Relaxed structures from a DFT study of As substituting for Si at the coincidence interface of tetragonal MoSi2(110) with Ti-terminated TiN(111)

They can include metastable forms and reference structures, such as a clean host or a free molecule. Learned potentials proposed many of the starting structures, and made any amorphous part.

A periodic cell (AsMo24N27Si47Ti36), relaxed in r2SCAN with the first 30 atoms held:
135
Lattice="9.0347 0 0 4.4959 7.8367 0 1.122 0.6498 23.1592" pbc="T T T"
N 4.575 0.824 18.735
N 7.619 0.826 18.731
N 10.599 6.022 18.735
N 1.582 0.815 18.808
N 3.077 3.427 18.798
N 6.093 3.426 18.796
N 9.101 3.43 18.808
N 4.576 6.045 18.796
N 7.597 6.046 18.795
Ti 10.593 7.781 19.708
Ti 4.598 2.538 19.904
Ti 7.581 2.529 19.942
Ti 9.111 5.201 19.949
Ti 12.098 5.189 19.904
Ti 7.618 7.779 19.949
Ti 13.574 7.781 19.942
Ti 10.602 2.553 20.034
Ti 6.102 5.18 20.008
Si 3.794 1.314 22.154
Si 8.425 1.292 22.162
Si 6.063 2.586 22.18
Si 10.635 5.101 22.154
Si 12.868 6.437 22.18
Si 8.304 6.455 22.191
Mo 10.596 7.782 22.228
Mo 3.839 3.869 22.322
Mo 8.341 3.868 22.303
Mo 6.079 7.775 22.303
Si 10.629 2.568 22.502
Si 6.068 5.16 22.481
Mo 3.845 1.248 1.343
Si 6.102 2.561 1.343
Si 8.347 3.867 1.342
Mo 10.603 5.178 1.343
Si 3.831 6.482 1.343
Si 8.358 6.486 1.294
Si 6.081 7.78 1.342
Si 10.589 7.779 1.288
Mo 8.344 1.245 1.383
Si 1.605 2.575 1.409
Si 3.813 3.854 1.404
Mo 6.106 5.182 1.381
Si 2.731 0.602 3.61
Si 7.232 0.602 3.618
Si 4.957 1.891 3.607
Si 9.468 1.897 3.624
Mo 2.705 3.212 3.626
Mo 7.224 3.213 3.627
Si 4.986 4.533 3.629
Si 9.489 4.533 3.61
Si 7.212 5.823 3.625
Si 11.714 5.823 3.607
Mo 4.955 7.131 3.627
Mo 9.47 7.131 3.615
Si 3.814 3.855 5.832
Mo 3.84 1.257 5.884
Mo 8.357 1.253 5.877
Si 6.112 2.566 5.884
Si 10.627 2.568 5.881
Si 8.331 3.865 5.889
Mo 6.088 5.172 5.899
Mo 10.608 5.171 5.884
Si 8.351 6.482 5.87
Si 12.874 6.489 5.884
Si 6.07 7.769 5.889
Si 10.577 7.772 5.866
Si 7.259 0.618 8.104
Si 9.462 1.894 8.088
Mo 2.711 3.216 8.123
Mo 9.459 7.125 8.127
Si 2.71 0.61 8.163
Si 4.971 1.851 8.162
Mo 7.216 3.221 8.165
As 4.968 4.524 8.226
Si 9.484 4.512 8.163
Si 7.252 5.846 8.22
Si 11.687 5.857 8.162
Mo 4.957 7.121 8.165
Si 10.579 2.541 10.16
Si 10.615 7.795 10.196
Mo 8.352 1.251 10.337
Mo 3.846 1.25 10.362
Mo 6.103 5.181 10.434
Mo 10.605 5.179 10.362
Si 6.131 2.521 10.522
Si 8.395 3.805 10.535
Si 8.381 6.5 10.501
Si 12.844 6.53 10.523
Si 6.05 7.853 10.535
Si 3.688 3.782 10.608
Ti 10.632 2.572 12.631
Ti 9.068 5.177 12.738
Ti 7.575 7.755 12.738
Ti 10.583 7.776 12.669
Ti 4.612 2.586 12.754
Ti 7.592 2.581 12.781
Ti 12.145 5.179 12.754
Ti 13.623 7.767 12.781
Ti 6.088 5.173 12.963
N 3.089 1.687 13.872
N 6.1 1.69 13.893
N 9.116 1.693 13.878
N 7.613 4.295 13.942
N 10.608 4.305 13.872
N 6.086 6.932 13.942
N 9.09 6.91 13.889
N 12.108 6.916 13.893
N 4.569 4.292 13.95
Ti 4.602 0.817 15.05
Ti 10.605 6.049 15.05
Ti 1.58 0.818 15.101
Ti 7.598 0.814 15.064
Ti 3.082 3.431 15.095
Ti 6.09 3.418 15.139
Ti 9.104 3.429 15.101
Ti 4.568 6.046 15.139
Ti 7.606 6.052 15.135
N 4.571 2.559 16.34
N 7.62 2.56 16.342
N 10.612 2.559 16.341
N 9.107 5.157 16.34
N 12.101 5.156 16.34
N 7.577 7.798 16.34
N 10.594 7.782 16.301
N 13.62 7.8 16.342
N 6.092 5.174 16.382
Ti 6.101 1.705 17.544
Ti 9.077 6.902 17.545
Ti 12.121 6.909 17.543
Ti 3.086 1.689 17.58
Ti 9.107 1.687 17.59
Ti 4.592 4.305 17.621
Ti 7.59 4.3 17.634
Ti 10.608 4.301 17.58
Ti 6.08 6.908 17.635

A periodic cell (AsMo24N27Si47Ti36), relaxed in r2SCAN with the first 30 atoms held:
135
Lattice="9.0347 0 0 4.4959 7.8367 0 1.122 0.6498 23.1592" pbc="T T T"
N 4.575 0.824 18.735
N 7.619 0.826 18.731
N 10.599 6.022 18.735
N 1.582 0.815 18.808
N 3.077 3.427 18.798
N 6.093 3.426 18.796
N 9.101 3.43 18.808
N 4.576 6.045 18.796
N 7.597 6.046 18.795
Ti 10.593 7.781 19.708
Ti 4.598 2.538 19.904
Ti 7.581 2.529 19.942
Ti 9.111 5.201 19.949
Ti 12.098 5.189 19.904
Ti 7.618 7.779 19.949
Ti 13.574 7.781 19.942
Ti 10.602 2.553 20.034
Ti 6.102 5.18 20.008
Si 3.794 1.314 22.154
Si 8.425 1.292 22.162
Si 6.063 2.586 22.18
Si 10.635 5.101 22.154
Si 12.868 6.437 22.18
Si 8.304 6.455 22.191
Mo 10.596 7.782 22.228
Mo 3.839 3.869 22.322
Mo 8.341 3.868 22.303
Mo 6.079 7.775 22.303
Si 10.629 2.568 22.502
Si 6.068 5.16 22.481
Mo 3.846 1.249 1.343
Si 6.103 2.562 1.344
Si 8.349 3.868 1.341
Mo 10.605 5.178 1.343
Si 3.832 6.483 1.344
Si 8.359 6.487 1.294
Si 6.082 7.781 1.342
Si 10.593 7.78 1.284
Mo 8.346 1.246 1.383
Si 1.608 2.577 1.412
Si 3.814 3.854 1.405
Mo 6.106 5.182 1.381
Si 2.735 0.605 3.609
Si 7.235 0.603 3.619
Si 4.961 1.894 3.608
Si 9.471 1.898 3.623
Mo 2.711 3.215 3.633
Mo 7.226 3.214 3.626
Si 4.984 4.531 3.631
Si 9.494 4.534 3.609
Si 7.209 5.821 3.622
Si 11.719 5.824 3.608
Mo 4.956 7.132 3.626
Mo 9.476 7.133 3.607
Si 8.372 6.494 5.822
Mo 3.843 1.254 5.884
Mo 8.358 1.253 5.877
Si 6.111 2.577 5.891
Si 10.633 2.57 5.876
Si 3.836 3.867 5.879
Si 8.341 3.857 5.882
Mo 6.096 5.176 5.897
Mo 10.609 5.173 5.884
Si 12.884 6.482 5.891
Si 6.069 7.779 5.882
Si 10.584 7.775 5.871
Si 7.25 0.611 8.098
Si 9.453 1.887 8.096
Mo 2.72 3.22 8.124
Mo 9.468 7.129 8.125
Si 2.713 0.656 8.161
Si 4.975 1.897 8.163
Mo 7.222 3.224 8.164
Si 4.925 4.498 8.227
Si 9.527 4.49 8.162
As 7.209 5.82 8.22
Si 11.728 5.835 8.163
Mo 4.964 7.123 8.164
Si 10.597 2.55 10.172
Si 10.627 7.8 10.186
Mo 8.349 1.248 10.337
Mo 3.848 1.248 10.362
Mo 6.079 5.165 10.435
Mo 10.605 5.18 10.362
Si 6.127 2.532 10.508
Si 3.761 3.824 10.53
Si 8.407 3.793 10.549
Si 12.853 6.518 10.509
Si 6.046 7.867 10.549
Si 8.437 6.532 10.571
Ti 10.621 2.566 12.638
Ti 4.608 2.588 12.742
Ti 12.145 5.174 12.743
Ti 10.569 7.767 12.663
Ti 7.587 2.578 12.78
Ti 9.068 5.17 12.751
Ti 7.569 7.759 12.751
Ti 13.618 7.765 12.78
Ti 6.092 5.176 12.963
N 3.087 1.689 13.873
N 6.093 1.688 13.886
N 9.11 1.69 13.879
N 4.571 4.293 13.945
N 7.611 4.291 13.944
N 10.608 4.302 13.873
N 6.082 6.932 13.945
N 9.086 6.908 13.901
N 12.104 6.91 13.887
Ti 1.577 0.817 15.104
Ti 4.6 0.819 15.051
Ti 7.593 0.811 15.06
Ti 3.081 3.43 15.09
Ti 6.088 3.416 15.137
Ti 9.101 3.427 15.103
Ti 4.566 6.046 15.138
Ti 7.602 6.05 15.138
Ti 10.606 6.047 15.051
N 4.57 2.559 16.339
N 7.617 2.558 16.341
N 10.611 2.559 16.341
N 9.106 5.155 16.341
N 12.1 5.155 16.339
N 7.575 7.798 16.341
N 10.593 7.781 16.3
N 13.617 7.799 16.342
N 6.09 5.173 16.382
Ti 6.101 1.704 17.543
Ti 9.076 6.902 17.545
Ti 12.121 6.909 17.543
Ti 3.085 1.689 17.581
Ti 9.106 1.686 17.59
Ti 4.592 4.305 17.619
Ti 7.589 4.3 17.635
Ti 10.608 4.3 17.581
Ti 6.079 6.908 17.636

A periodic cell (AsMo24N27Si47Ti36), relaxed in r2SCAN with the first 30 atoms held:
135
Lattice="9.0347 0 0 4.4959 7.8367 0 1.122 0.6498 23.1592" pbc="T T T"
N 4.575 0.824 18.735
N 7.619 0.826 18.731
N 10.599 6.022 18.735
N 1.582 0.815 18.808
N 3.077 3.427 18.798
N 6.093 3.426 18.796
N 9.101 3.43 18.808
N 4.576 6.045 18.796
N 7.597 6.046 18.795
Ti 10.593 7.781 19.708
Ti 4.598 2.538 19.904
Ti 7.581 2.529 19.942
Ti 9.111 5.201 19.949
Ti 12.098 5.189 19.904
Ti 7.618 7.779 19.949
Ti 13.574 7.781 19.942
Ti 10.602 2.553 20.034
Ti 6.102 5.18 20.008
Si 3.794 1.314 22.154
Si 8.425 1.292 22.162
Si 6.063 2.586 22.18
Si 10.635 5.101 22.154
Si 12.868 6.437 22.18
Si 8.304 6.455 22.191
Mo 10.596 7.782 22.228
Mo 3.839 3.869 22.322
Mo 8.341 3.868 22.303
Mo 6.079 7.775 22.303
Si 10.629 2.568 22.502
Si 6.068 5.16 22.481
Mo 3.847 1.248 1.344
Si 6.104 2.561 1.343
Si 8.348 3.867 1.342
Mo 10.604 5.177 1.344
Si 3.83 6.481 1.339
Si 8.359 6.485 1.294
Si 6.082 7.779 1.342
Si 10.591 7.778 1.287
Mo 8.346 1.245 1.383
Si 1.608 2.575 1.412
Si 3.815 3.854 1.405
Mo 6.107 5.181 1.381
Si 2.738 0.603 3.606
Si 7.234 0.599 3.618
Si 4.963 1.893 3.604
Si 9.47 1.896 3.622
Mo 2.713 3.211 3.633
Mo 7.228 3.211 3.628
Si 4.985 4.53 3.633
Si 9.494 4.532 3.611
Si 7.212 5.818 3.625
Si 11.718 5.821 3.609
Mo 4.953 7.128 3.62
Mo 9.473 7.131 3.614
Si 6.056 7.756 5.834
Mo 8.362 1.25 5.879
Mo 3.843 1.252 5.886
Si 6.112 2.572 5.888
Si 10.629 2.577 5.872
Si 3.836 3.863 5.881
Si 8.337 3.861 5.889
Mo 6.095 5.173 5.898
Mo 10.613 5.17 5.885
Si 8.362 6.469 5.863
Si 12.88 6.476 5.898
Si 10.581 7.77 5.868
Si 7.261 0.597 8.103
Si 9.422 1.927 8.099
Mo 2.725 3.214 8.13
Mo 9.458 7.121 8.129
As 2.725 0.593 8.156
Si 5.016 1.935 8.173
Mo 7.225 3.217 8.166
Si 4.967 4.534 8.221
Si 9.492 4.528 8.164
Si 7.216 5.761 8.214
Si 11.742 5.821 8.167
Mo 4.953 7.118 8.162
Si 10.586 2.564 10.184
Si 10.62 7.79 10.196
Mo 8.356 1.246 10.34
Mo 3.851 1.246 10.358
Mo 6.091 5.173 10.439
Mo 10.609 5.178 10.363
Si 6.128 2.528 10.512
Si 3.763 3.823 10.527
Si 8.396 3.803 10.534
Si 8.39 6.493 10.508
Si 12.853 6.515 10.502
Si 6.03 7.856 10.6
Ti 10.62 2.563 12.644
Ti 4.606 2.59 12.742
Ti 9.066 5.175 12.739
Ti 12.142 5.173 12.742
Ti 7.575 7.756 12.743
Ti 10.576 7.777 12.667
Ti 7.585 2.582 12.777
Ti 13.614 7.764 12.789
Ti 6.088 5.178 12.966
N 3.086 1.688 13.872
N 6.093 1.692 13.888
N 9.109 1.692 13.882
N 4.567 4.293 13.946
N 7.61 4.295 13.942
N 10.605 4.303 13.87
N 6.083 6.934 13.947
N 9.088 6.908 13.892
N 12.101 6.909 13.89
Ti 4.599 0.819 15.049
Ti 10.603 6.047 15.048
Ti 1.578 0.817 15.105
Ti 7.594 0.814 15.063
Ti 3.081 3.431 15.092
Ti 6.087 3.417 15.136
Ti 9.1 3.429 15.102
Ti 4.564 6.044 15.139
Ti 7.604 6.051 15.137
N 4.569 2.559 16.339
N 7.617 2.56 16.341
N 10.61 2.559 16.341
N 9.106 5.156 16.34
N 12.1 5.155 16.34
N 7.576 7.798 16.341
N 10.592 7.781 16.3
N 13.617 7.799 16.342
N 6.09 5.174 16.382
Ti 6.1 1.705 17.543
Ti 9.076 6.902 17.544
Ti 12.12 6.909 17.543
Ti 3.085 1.689 17.581
Ti 9.106 1.687 17.59
Ti 4.592 4.305 17.62
Ti 7.589 4.3 17.635
Ti 10.608 4.301 17.58
Ti 6.079 6.908 17.635

A periodic cell (Mo24N27Si48Ti36), relaxed in r2SCAN with the first 30 atoms held:
135
Lattice="9.0347 0 0 4.4959 7.8367 0 1.122 0.6498 23.1592" pbc="T T T"
N 4.575 0.824 18.735
N 7.619 0.826 18.731
N 10.599 6.022 18.735
N 1.582 0.815 18.808
N 3.077 3.427 18.798
N 6.093 3.426 18.796
N 9.101 3.43 18.808
N 4.576 6.045 18.796
N 7.597 6.046 18.795
Ti 10.593 7.781 19.708
Ti 4.598 2.538 19.904
Ti 7.581 2.529 19.942
Ti 9.111 5.201 19.949
Ti 12.098 5.189 19.904
Ti 7.618 7.779 19.949
Ti 13.574 7.781 19.942
Ti 10.602 2.553 20.034
Ti 6.102 5.18 20.008
Si 3.794 1.314 22.154
Si 8.425 1.292 22.162
Si 6.063 2.586 22.18
Si 10.635 5.101 22.154
Si 12.868 6.437 22.18
Si 8.304 6.455 22.191
Mo 10.596 7.782 22.228
Mo 3.839 3.869 22.322
Mo 8.341 3.868 22.303
Mo 6.079 7.775 22.303
Si 10.629 2.568 22.502
Si 6.068 5.16 22.481
Mo 3.845 1.249 1.342
Si 6.102 2.561 1.349
Si 8.348 3.868 1.348
Mo 10.604 5.178 1.342
Si 3.831 6.482 1.349
Si 8.358 6.486 1.3
Si 6.082 7.78 1.348
Si 10.59 7.779 1.293
Mo 8.345 1.246 1.383
Si 1.607 2.576 1.417
Si 3.815 3.855 1.409
Mo 6.106 5.182 1.381
Si 2.733 0.603 3.618
Si 7.233 0.602 3.625
Si 4.959 1.893 3.616
Si 9.47 1.898 3.631
Mo 2.71 3.215 3.633
Mo 7.225 3.213 3.628
Si 4.984 4.532 3.641
Si 9.491 4.534 3.618
Si 7.211 5.822 3.634
Si 11.717 5.823 3.616
Mo 4.955 7.133 3.628
Mo 9.471 7.131 3.615
Mo 3.842 1.255 5.886
Mo 8.357 1.253 5.88
Si 6.108 2.574 5.898
Si 10.631 2.57 5.883
Si 3.834 3.866 5.888
Si 8.334 3.865 5.896
Mo 6.092 5.174 5.899
Mo 10.608 5.172 5.886
Si 8.352 6.483 5.879
Si 12.88 6.481 5.898
Si 6.072 7.77 5.896
Si 10.579 7.772 5.873
Si 7.252 0.613 8.104
Si 9.46 1.892 8.097
Mo 2.722 3.222 8.13
Mo 9.456 7.122 8.132
Si 2.719 0.6 8.166
Si 4.965 1.907 8.165
Mo 7.221 3.219 8.171
Si 4.972 4.526 8.221
Si 9.481 4.524 8.166
Si 7.205 5.818 8.214
Si 11.732 5.822 8.165
Mo 4.958 7.126 8.171
Si 10.595 2.549 10.171
Si 10.616 7.794 10.191
Mo 8.35 1.248 10.349
Mo 3.847 1.249 10.368
Mo 6.089 5.172 10.444
Mo 10.605 5.18 10.368
Si 6.125 2.533 10.494
Si 3.763 3.825 10.514
Si 8.396 3.803 10.522
Si 8.38 6.499 10.483
Si 12.852 6.517 10.495
Si 6.05 7.854 10.521
Ti 10.621 2.565 12.637
Ti 4.607 2.588 12.733
Ti 9.067 5.175 12.727
Ti 12.144 5.173 12.733
Ti 7.573 7.755 12.726
Ti 10.582 7.775 12.664
Ti 7.589 2.579 12.771
Ti 13.621 7.766 12.771
Ti 6.09 5.174 12.966
N 3.086 1.687 13.866
N 6.095 1.691 13.879
N 9.111 1.69 13.876
N 4.569 4.292 13.943
N 7.612 4.294 13.939
N 10.606 4.302 13.865
N 6.085 6.932 13.939
N 9.087 6.909 13.879
N 12.107 6.91 13.88
Ti 4.599 0.817 15.041
Ti 10.604 6.047 15.041
Ti 1.579 0.816 15.096
Ti 7.596 0.813 15.055
Ti 3.083 3.431 15.085
Ti 6.087 3.413 15.133
Ti 9.102 3.429 15.096
Ti 4.563 6.046 15.134
Ti 7.608 6.052 15.132
N 4.57 2.559 16.336
N 7.618 2.559 16.338
N 10.611 2.559 16.337
N 9.107 5.156 16.337
N 12.1 5.155 16.336
N 7.577 7.798 16.337
N 10.593 7.781 16.296
N 13.618 7.799 16.338
N 6.091 5.173 16.378
Ti 6.1 1.705 17.541
Ti 9.076 6.902 17.542
Ti 12.121 6.908 17.541
Ti 3.086 1.689 17.578
Ti 9.105 1.686 17.589
Ti 4.592 4.305 17.619
Ti 7.589 4.3 17.633
Ti 10.608 4.301 17.578
Ti 6.079 6.908 17.634

A slab (AsMo24N27Si47Ti36, net moment 4.4 μB), relaxed in r2SCAN with the first 30 atoms held:
135
Lattice="9.0347 0 0 4.4959 7.8367 0 0 0 33.79" pbc="T T F"
N 1.582 0.814 12.535
N 4.575 0.823 12.461
N 7.62 0.825 12.458
N 3.077 3.426 12.525
N 6.094 3.425 12.522
N 9.102 3.429 12.535
N 4.577 6.044 12.522
N 7.598 6.045 12.522
N 10.599 6.021 12.461
Ti 10.594 7.78 13.434
Ti 4.599 2.537 13.63
Ti 3.063 5.188 13.63
Ti 7.581 2.528 13.669
Ti 6.103 5.179 13.734
Ti 9.111 5.2 13.676
Ti 4.539 7.78 13.669
Ti 7.618 7.778 13.676
Ti 1.567 2.552 13.761
Si 3.794 1.313 15.881
Si 8.425 1.291 15.889
Si 6.064 2.585 15.906
Si 10.635 5.1 15.881
Si 3.833 6.436 15.906
Si 8.305 6.454 15.917
Mo 3.84 3.868 16.049
Mo 8.342 3.867 16.03
Mo 6.08 7.774 16.03
Mo 10.596 7.781 15.954
Si 1.594 2.567 16.229
Si 6.069 5.159 16.208
As 10.615 5.996 4.606
Ti 1.579 2.55 6.493
Ti 4.591 2.562 6.51
Ti 7.603 2.562 6.509
Ti 3.065 5.184 6.489
Ti 6.089 5.173 6.513
Ti 9.115 5.183 6.488
Ti 4.59 7.788 6.499
Ti 7.573 7.79 6.5
Ti 10.6 7.759 6.485
N 3.082 1.689 7.609
N 6.098 1.71 7.607
N 9.115 1.689 7.609
N 4.606 4.287 7.616
N 7.577 4.287 7.615
N 10.608 4.294 7.606
N 6.084 6.914 7.614
N 9.09 6.915 7.601
N 12.112 6.915 7.601
Ti 1.583 0.816 8.826
Ti 4.596 0.819 8.805
Ti 7.604 0.82 8.805
Ti 3.085 3.429 8.825
Ti 6.094 3.429 8.821
Ti 9.1 3.43 8.83
Ti 4.58 6.037 8.823
Ti 7.591 6.036 8.823
Ti 10.603 6.038 8.797
N 10.598 7.784 10.044
N 1.576 2.56 10.072
N 4.579 2.563 10.068
N 7.612 2.565 10.069
N 3.079 5.158 10.065
N 6.091 5.172 10.088
N 9.095 5.158 10.066
N 4.584 7.786 10.065
N 7.578 7.785 10.063
Ti 3.085 1.687 11.314
Ti 6.101 1.705 11.271
Ti 9.105 1.683 11.32
Ti 4.595 4.305 11.337
Ti 10.609 4.301 11.314
Ti 6.08 6.905 11.348
Ti 9.076 6.9 11.268
Ti 12.121 6.906 11.268
Ti 7.588 4.3 11.352
Si 2.711 0.594 18.237
Si 7.219 0.593 18.185
Mo 4.967 1.898 18.221
Si 7.223 3.209 18.237
Si 9.472 4.518 18.237
Mo 11.727 5.826 18.22
Si 4.952 7.13 18.236
Si 9.479 7.134 18.188
Mo 9.467 1.894 18.266
Si 2.725 3.222 18.307
Si 4.938 4.504 18.298
Mo 7.229 5.831 18.262
Si 3.854 1.251 20.507
Si 8.355 1.25 20.522
Si 1.558 2.546 20.53
Si 6.084 2.543 20.505
Mo 3.83 3.862 20.514
Mo 8.348 3.862 20.505
Si 6.099 5.177 20.525
Si 10.612 5.182 20.507
Si 3.807 6.473 20.505
Si 8.341 6.475 20.52
Mo 6.078 7.782 20.505
Mo 10.596 7.781 20.49
Si 2.703 0.593 22.772
Si 7.215 0.59 22.769
Mo 4.961 1.912 22.757
Mo 9.475 1.899 22.772
Si 2.708 3.212 22.788
Si 7.223 3.209 22.783
Si 4.949 4.51 22.783
Si 9.469 4.512 22.772
Mo 7.211 5.82 22.751
Mo 11.736 5.814 22.757
Si 4.952 7.13 22.783
Si 9.486 7.138 22.788
Mo 3.828 3.861 25.015
Mo 8.348 3.87 24.999
Si 6.089 5.171 25.034
Si 8.336 6.472 25.027
Mo 6.085 7.777 24.999
Mo 10.57 7.766 24.967
Si 8.348 1.246 25.1
Si 3.856 1.262 25.061
Si 1.548 2.54 25.066
Si 6.098 2.519 25.088
Si 10.623 5.179 25.061
Si 3.793 6.499 25.088
Mo 4.967 1.928 27.232
Mo 9.47 1.896 27.223
Mo 7.232 5.833 27.157
Mo 11.753 5.811 27.232
Si 9.49 7.14 27.23
Si 2.698 0.563 27.263
Si 2.714 3.216 27.252
Si 7.234 3.267 27.298
Si 4.983 4.53 27.266
Si 9.44 4.522 27.263
Si 5.008 7.111 27.298

A slab (AsMo24N27Si47Ti36, net moment 5.3 μB), relaxed in r2SCAN with the first 30 atoms held:
135
Lattice="9.0347 0 0 4.4959 7.8367 0 0 0 33.79" pbc="T T F"
N 1.582 0.814 12.535
N 4.575 0.823 12.461
N 7.62 0.825 12.458
N 3.077 3.426 12.525
N 6.094 3.425 12.522
N 9.102 3.429 12.535
N 4.577 6.044 12.522
N 7.598 6.045 12.522
N 10.599 6.021 12.461
Ti 10.594 7.78 13.434
Ti 4.599 2.537 13.63
Ti 3.063 5.188 13.63
Ti 7.581 2.528 13.669
Ti 6.103 5.179 13.734
Ti 9.111 5.2 13.676
Ti 4.539 7.78 13.669
Ti 7.618 7.778 13.676
Ti 1.567 2.552 13.761
Si 3.794 1.313 15.881
Si 8.425 1.291 15.889
Si 6.064 2.585 15.906
Si 10.635 5.1 15.881
Si 3.833 6.436 15.906
Si 8.305 6.454 15.917
Mo 3.84 3.868 16.049
Mo 8.342 3.867 16.03
Mo 6.08 7.774 16.03
Mo 10.596 7.781 15.954
Si 1.594 2.567 16.229
Si 6.069 5.159 16.208
Ti 1.579 2.559 6.502
Ti 4.592 2.563 6.504
Ti 7.602 2.562 6.503
Ti 3.082 5.17 6.504
Ti 6.09 5.171 6.505
Ti 9.098 5.17 6.503
Ti 4.579 7.782 6.503
Ti 7.586 7.781 6.503
Ti 10.601 7.784 6.504
N 3.084 1.689 7.61
N 6.099 1.69 7.606
N 9.113 1.69 7.611
N 4.586 4.3 7.612
N 7.597 4.3 7.613
N 10.608 4.297 7.61
N 6.084 6.913 7.613
N 9.094 6.911 7.607
N 12.109 6.911 7.606
Ti 1.583 0.816 8.828
Ti 4.592 0.818 8.804
Ti 7.609 0.818 8.804
Ti 3.081 3.429 8.822
Ti 6.093 3.43 8.821
Ti 9.104 3.429 8.828
Ti 4.581 6.041 8.821
Ti 7.59 6.04 8.822
Ti 10.603 6.038 8.804
N 10.598 7.782 10.044
N 1.576 2.557 10.074
N 4.581 2.565 10.066
N 7.611 2.565 10.068
N 3.078 5.159 10.066
N 6.091 5.172 10.086
N 9.097 5.159 10.066
N 4.586 7.787 10.068
N 7.576 7.786 10.066
Ti 3.087 1.688 11.316
Ti 6.101 1.704 11.27
Ti 9.103 1.684 11.323
Ti 4.595 4.305 11.335
Ti 10.609 4.3 11.316
Ti 9.075 6.9 11.271
Ti 12.122 6.907 11.27
Ti 7.588 4.3 11.351
Ti 6.08 6.904 11.351
Si 2.71 0.593 18.234
Si 7.219 0.592 18.183
Mo 4.968 1.898 18.225
Si 7.223 3.209 18.235
Si 9.472 4.518 18.234
Mo 11.727 5.826 18.225
Si 4.952 7.131 18.235
Si 9.48 7.135 18.188
Mo 9.467 1.894 18.268
Si 2.726 3.223 18.305
Si 4.937 4.504 18.296
Mo 7.229 5.831 18.265
Si 3.854 1.251 20.504
Si 8.355 1.25 20.521
Si 1.559 2.547 20.524
Si 6.084 2.543 20.503
Mo 3.83 3.863 20.519
Mo 8.347 3.863 20.508
Si 6.101 5.178 20.523
Si 10.612 5.182 20.503
Si 3.807 6.474 20.503
Si 8.341 6.475 20.52
Mo 6.078 7.781 20.508
Mo 10.596 7.781 20.5
Si 2.703 0.593 22.769
Si 7.212 0.588 22.779
Mo 4.967 1.901 22.765
Mo 9.477 1.9 22.769
Si 2.707 3.212 22.781
Si 7.226 3.211 22.775
Si 4.951 4.512 22.78
Si 9.468 4.512 22.769
Mo 7.216 5.823 22.766
Mo 11.729 5.825 22.765
Si 4.955 7.132 22.775
Si 9.485 7.138 22.789
Si 1.555 2.545 25.047
Mo 3.828 3.861 24.997
Mo 8.346 3.864 25
Si 8.321 6.463 25.037
Mo 6.079 7.779 25
Si 3.85 1.264 25.054
Si 8.366 1.257 25.065
Si 6.077 2.544 25.068
Si 6.094 5.173 25.054
Si 10.621 5.173 25.054
Si 3.805 6.467 25.068
Mo 10.6 7.783 25.055
Mo 4.928 1.927 27.207
Mo 9.475 1.899 27.2
Mo 7.219 5.825 27.199
Mo 11.733 5.778 27.207
Si 9.413 7.096 27.247
Si 2.671 0.607 27.272
Si 2.697 3.206 27.264
Si 7.243 3.287 27.283
Si 4.91 4.488 27.284
Si 9.464 4.477 27.272
Si 5.029 7.109 27.283
As 7.123 0.537 27.731
